Relaxed structures from a DFT study of the etch step *Hf + *NH2 + HCl(g) + H2O(g) → *Hf-Cl + H2O(g) + NH3(g) (HCl turning NH2 into NH3, with H2O as the proton's relay) on aminated monoclinic HfO2(001), with 3.8 bridging NH2 and 3.8 bridging OH per nm²

They can include metastable forms and reference structures, such as a clean host or a free molecule. Learned potentials proposed many of the starting structures, and made any amorphous part.

A slab (ClH27Hf32N8O65), relaxed in r2SCAN+rVV10 with the first 40 atoms held:
133
Lattice="10.179 0 0 0 10.3684 0 0 0 27.5" pbc="T T F"
H 9.373 1.047 6
H 4.284 1.05 6.001
H 4.287 6.232 6
H 9.374 6.232 6.001
H 3.098 2.048 6.49
H 8.188 2.046 6.488
H 3.101 7.231 6.486
H 8.187 7.23 6.488
N 3.767 1.36 6.815
N 8.857 1.359 6.814
N 3.769 6.543 6.813
N 8.856 6.543 6.815
O 4.429 3.962 7.258
O 9.518 3.962 7.258
O 4.428 9.146 7.258
O 9.518 9.146 7.258
H 0.518 0.019 7.366
H 5.608 0.019 7.365
H 0.519 5.203 7.365
H 5.607 5.203 7.37
O 1.145 0.739 7.639
O 6.234 0.739 7.64
O 1.146 5.925 7.638
O 6.234 5.923 7.642
Hf 2.993 4.974 8.156
Hf 8.082 4.974 8.157
Hf 2.992 10.159 8.157
Hf 8.082 10.158 8.157
Hf 5.071 2.413 8.383
Hf 10.161 2.412 8.382
Hf 5.071 7.597 8.383
Hf 10.16 7.596 8.383
O 1.775 3.385 8.637
O 6.864 3.384 8.637
O 1.775 8.568 8.637
O 6.864 8.569 8.637
O 3.574 1.24 9.471
O 8.664 1.239 9.47
O 3.574 6.424 9.47
O 8.663 6.423 9.471
O 4.042 3.899 9.774
O 9.127 3.898 9.777
O 4.04 9.081 9.771
O 9.127 9.081 9.773
O 0.78 1.695 10.329
O 5.872 1.69 10.327
O 0.779 6.88 10.331
O 5.872 6.874 10.331
Hf 2.464 2.778 10.654
Hf 7.551 2.78 10.659
Hf 2.466 7.958 10.654
Hf 7.554 7.96 10.657
Hf 4.698 0.222 11.105
Hf 9.784 0.224 11.107
Hf 4.704 5.404 11.115
Hf 9.788 5.407 11.11
O 1.329 4.315 11.353
O 6.414 4.301 11.379
O 1.324 9.489 11.355
O 6.408 9.481 11.369
O 3.13 1.332 12.04
O 8.214 1.337 12.046
O 3.13 6.516 12.054
O 8.215 6.518 12.056
O 3.63 3.838 12.327
O 8.717 3.846 12.338
O 3.624 9.018 12.323
O 8.71 9.024 12.327
O 0.331 0.857 13.008
O 5.431 0.868 13.009
O 0.338 6.045 13.017
O 5.431 6.051 13.028
Hf 2.056 10.139 13.249
Hf 2.054 4.942 13.263
Hf 7.161 4.955 13.29
Hf 7.146 10.132 13.267
Hf 4.302 2.406 13.713
Hf 9.377 2.405 13.717
Hf 4.278 7.58 13.719
Hf 9.368 7.579 13.722
O 0.934 3.409 13.97
O 6 3.462 14.031
O 0.888 8.656 14.018
O 5.966 8.653 14.038
O 2.729 1.271 14.596
O 7.795 1.28 14.608
O 2.691 6.46 14.628
O 7.793 6.467 14.64
O 3.203 3.949 14.896
O 8.297 3.957 14.931
O 3.18 9.127 14.883
O 8.265 9.125 14.895
O 4.967 1.817 15.746
O 10.069 1.788 15.725
O 10.043 7.023 15.722
O 4.918 7.014 15.775
Hf 1.7 2.711 15.945
Hf 1.667 7.959 15.948
Hf 6.773 2.77 15.984
Hf 6.745 7.94 15.986
Hf 3.769 0.201 16.213
Hf 8.836 0.218 16.213
Hf 3.719 5.394 16.243
Hf 8.844 5.432 16.309
O 0.54 4.392 16.526
O 5.582 4.458 16.67
O 0.522 9.624 16.697
O 5.623 9.642 16.712
H 1.167 5.098 16.822
H 6.204 5.183 16.963
H 1.149 10.342 16.986
H 6.25 10.363 16.993
O 2.329 1.19 17.126
O 7.408 1.224 17.132
O 2.21 6.387 17.162
O 7.329 6.41 17.155
N 2.97 3.801 17.543
N 2.991 8.975 17.529
N 8.081 8.998 17.538
N 8.039 3.814 17.572
H 3.656 3.113 17.835
H 3.668 8.289 17.844
H 8.781 8.314 17.797
H 8.689 3.107 17.897
H 0.754 6.324 18.183
H 2.416 4.007 18.368
H 7.515 4.108 18.389
O 9.995 6.073 18.41
H 2.493 9.294 18.353
H 7.588 9.265 18.382
H 9.614 6.754 18.974
H 0.024 4.467 19.318
Cl 0.341 3.411 20.016

A slab (ClH27Hf32N8O65), relaxed in r2SCAN+rVV10 with the first 40 atoms held:
133
Lattice="10.179 0 0 0 10.3684 0 0 0 27.5" pbc="T T F"
H 9.373 1.047 6
H 4.284 1.05 6.001
H 4.287 6.232 6
H 9.374 6.232 6.001
H 3.098 2.048 6.49
H 8.188 2.046 6.488
H 3.101 7.231 6.486
H 8.187 7.23 6.488
N 3.767 1.36 6.815
N 8.857 1.359 6.814
N 3.769 6.543 6.813
N 8.856 6.543 6.815
O 4.429 3.962 7.258
O 9.518 3.962 7.258
O 4.428 9.146 7.258
O 9.518 9.146 7.258
H 0.518 0.019 7.366
H 5.608 0.019 7.365
H 0.519 5.203 7.365
H 5.607 5.203 7.37
O 1.145 0.739 7.639
O 6.234 0.739 7.64
O 1.146 5.925 7.638
O 6.234 5.923 7.642
Hf 2.993 4.974 8.156
Hf 8.082 4.974 8.157
Hf 2.992 10.159 8.157
Hf 8.082 10.158 8.157
Hf 5.071 2.413 8.383
Hf 10.161 2.412 8.382
Hf 5.071 7.597 8.383
Hf 10.16 7.596 8.383
O 1.775 3.385 8.637
O 6.864 3.384 8.637
O 1.775 8.568 8.637
O 6.864 8.569 8.637
O 3.574 1.24 9.471
O 8.664 1.239 9.47
O 3.574 6.424 9.47
O 8.663 6.423 9.471
O 4.042 3.9 9.774
O 9.126 3.897 9.777
O 4.039 9.08 9.77
O 9.128 9.081 9.771
O 0.784 1.691 10.324
O 5.87 1.694 10.329
O 0.782 6.874 10.326
O 5.87 6.876 10.335
Hf 2.465 2.778 10.653
Hf 7.55 2.781 10.662
Hf 2.465 7.958 10.654
Hf 7.556 7.959 10.656
Hf 4.7 0.218 11.102
Hf 9.783 0.227 11.106
Hf 4.707 5.402 11.119
Hf 9.786 5.408 11.109
O 1.32 4.303 11.363
O 6.419 4.308 11.378
O 1.318 9.485 11.359
O 6.412 9.484 11.36
O 3.131 1.331 12.039
O 8.213 1.337 12.045
O 3.128 6.517 12.06
O 8.213 6.517 12.059
O 3.625 3.836 12.324
O 8.719 3.848 12.343
O 3.62 9.021 12.321
O 8.713 9.021 12.322
O 0.339 0.878 13.001
O 5.43 0.857 13.004
O 5.423 6.039 13.04
O 0.348 6.061 13.001
Hf 2.057 10.149 13.246
Hf 2.051 4.946 13.262
Hf 7.164 4.952 13.301
Hf 7.15 10.13 13.26
Hf 4.305 2.394 13.706
Hf 9.378 2.412 13.729
Hf 4.272 7.579 13.721
Hf 9.363 7.571 13.721
O 0.915 3.448 14.015
O 6.009 3.444 14.011
O 0.878 8.673 14.029
O 5.961 8.652 14.024
O 2.721 1.276 14.599
O 7.801 1.277 14.604
O 7.799 6.472 14.644
O 2.676 6.449 14.653
O 3.212 3.928 14.878
O 8.302 3.96 14.944
O 3.173 9.132 14.88
O 8.264 9.124 14.881
O 4.969 1.812 15.737
O 10.066 1.788 15.73
O 4.908 7.018 15.745
O 10.067 6.996 15.707
Hf 1.647 7.993 15.931
Hf 1.685 2.732 15.97
Hf 6.791 2.745 15.974
Hf 6.731 7.948 15.974
Hf 3.756 0.213 16.217
Hf 8.834 0.2 16.214
Hf 3.799 5.334 16.191
Hf 8.828 5.446 16.356
O 0.501 4.368 16.636
O 5.617 4.455 16.607
O 0.534 9.643 16.676
O 5.605 9.638 16.705
H 6.236 5.211 16.902
H 1.151 10.358 16.991
H 6.238 10.352 16.994
O 2.327 1.216 17.133
O 7.402 1.195 17.126
H 1.083 5.021 17.065
O 7.221 6.375 17.122
O 2.304 6.394 17.168
N 2.992 3.835 17.546
N 2.967 8.974 17.521
N 8.085 8.964 17.519
N 7.997 3.79 17.577
H 3.678 8.319 17.825
H 8.786 8.291 17.815
H 3.659 3.136 17.854
H 8.688 3.137 17.929
H 2.208 6.37 18.186
H 2.505 4.139 18.39
H 7.442 4.066 18.38
O 9.513 6.259 18.377
H 2.471 9.26 18.36
H 7.592 9.255 18.356
H 8.738 6.304 18.947
H 0.143 6.092 18.968
Cl 1.771 5.957 19.941

A slab (ClH27Hf32N8O65), relaxed in r2SCAN+rVV10 with the first 40 atoms held:
133
Lattice="10.179 0 0 0 10.3684 0 0 0 27.5" pbc="T T F"
H 9.373 1.047 6
H 4.284 1.05 6.001
H 4.287 6.232 6
H 9.374 6.232 6.001
H 3.098 2.048 6.49
H 8.188 2.046 6.488
H 3.101 7.231 6.486
H 8.187 7.23 6.488
N 3.767 1.36 6.815
N 8.857 1.359 6.814
N 3.769 6.543 6.813
N 8.856 6.543 6.815
O 4.429 3.962 7.258
O 9.518 3.962 7.258
O 4.428 9.146 7.258
O 9.518 9.146 7.258
H 0.518 0.019 7.366
H 5.608 0.019 7.365
H 0.519 5.203 7.365
H 5.607 5.203 7.37
O 1.145 0.739 7.639
O 6.234 0.739 7.64
O 1.146 5.925 7.638
O 6.234 5.923 7.642
Hf 2.993 4.974 8.156
Hf 8.082 4.974 8.157
Hf 2.992 10.159 8.157
Hf 8.082 10.158 8.157
Hf 5.071 2.413 8.383
Hf 10.161 2.412 8.382
Hf 5.071 7.597 8.383
Hf 10.16 7.596 8.383
O 1.775 3.385 8.637
O 6.864 3.384 8.637
O 1.775 8.568 8.637
O 6.864 8.569 8.637
O 3.574 1.24 9.471
O 8.664 1.239 9.47
O 3.574 6.424 9.47
O 8.663 6.423 9.471
O 4.039 3.896 9.77
O 9.129 3.896 9.769
O 4.044 9.082 9.771
O 9.124 9.083 9.78
O 0.776 1.695 10.333
O 5.877 1.688 10.329
O 0.781 6.879 10.328
O 5.87 6.878 10.326
Hf 2.464 2.774 10.65
Hf 7.558 2.775 10.659
Hf 2.466 7.962 10.653
Hf 7.548 7.966 10.661
Hf 4.712 0.217 11.114
Hf 9.783 0.223 11.116
Hf 4.694 5.408 11.103
Hf 9.789 5.406 11.104
O 1.324 9.496 11.349
O 1.323 4.305 11.355
O 6.409 4.3 11.356
O 6.419 9.486 11.39
O 3.136 1.331 12.042
O 3.128 6.518 12.042
O 8.215 6.521 12.042
O 8.207 1.334 12.082
O 3.618 3.84 12.322
O 8.714 3.833 12.316
O 3.633 9.022 12.32
O 8.713 9.031 12.349
O 0.334 0.855 13.016
O 5.44 0.871 13.023
O 0.325 6.038 13.013
O 5.438 6.059 12.994
Hf 7.159 4.966 13.239
Hf 2.046 4.943 13.26
Hf 2.053 10.119 13.257
Hf 7.164 10.142 13.312
Hf 4.258 2.387 13.701
Hf 9.377 2.389 13.736
Hf 4.301 7.583 13.711
Hf 9.379 7.592 13.725
O 0.885 3.462 14.019
O 5.956 3.492 14.017
O 0.923 8.6 13.978
O 6.009 8.643 14.032
O 2.691 1.263 14.592
O 2.722 6.446 14.596
O 7.798 6.466 14.606
O 7.778 1.28 14.723
O 3.176 3.923 14.898
O 8.26 3.955 14.859
O 3.194 9.105 14.874
O 8.322 9.15 14.959
O 4.949 1.811 15.711
O 10.042 1.831 15.717
O 4.971 6.983 15.731
O 10.061 6.983 15.738
Hf 6.707 2.824 15.899
Hf 1.699 7.903 15.945
Hf 1.676 2.752 16.003
Hf 6.78 7.929 15.981
Hf 3.736 0.198 16.199
Hf 3.751 5.386 16.217
Hf 8.842 5.384 16.211
Hf 8.902 0.237 16.365
O 0.558 9.613 16.524
O 0.52 4.45 16.69
O 5.621 4.467 16.683
O 5.565 9.575 16.67
H 1.143 5.164 16.988
H 6.251 5.185 16.984
H 1.119 10.281 16.986
H 6.167 10.297 16.974
O 2.362 1.24 17.119
O 2.323 6.393 17.128
O 7.407 6.377 17.132
O 7.175 1.192 17.195
N 8.063 3.748 17.478
N 2.94 9.001 17.537
N 2.988 3.826 17.562
N 8.019 8.973 17.573
H 8.791 3.1 17.778
H 3.63 3.115 17.89
H 3.597 8.315 17.89
H 8.719 8.303 17.877
H 7.135 1.364 18.168
H 7.569 4.017 18.322
H 2.404 9.327 18.335
H 2.462 4.132 18.372
H 7.526 9.237 18.419
Cl 9.797 1.054 18.729
H 8.046 1.527 19.822
O 7.082 1.721 19.829
H 6.694 1.096 20.448
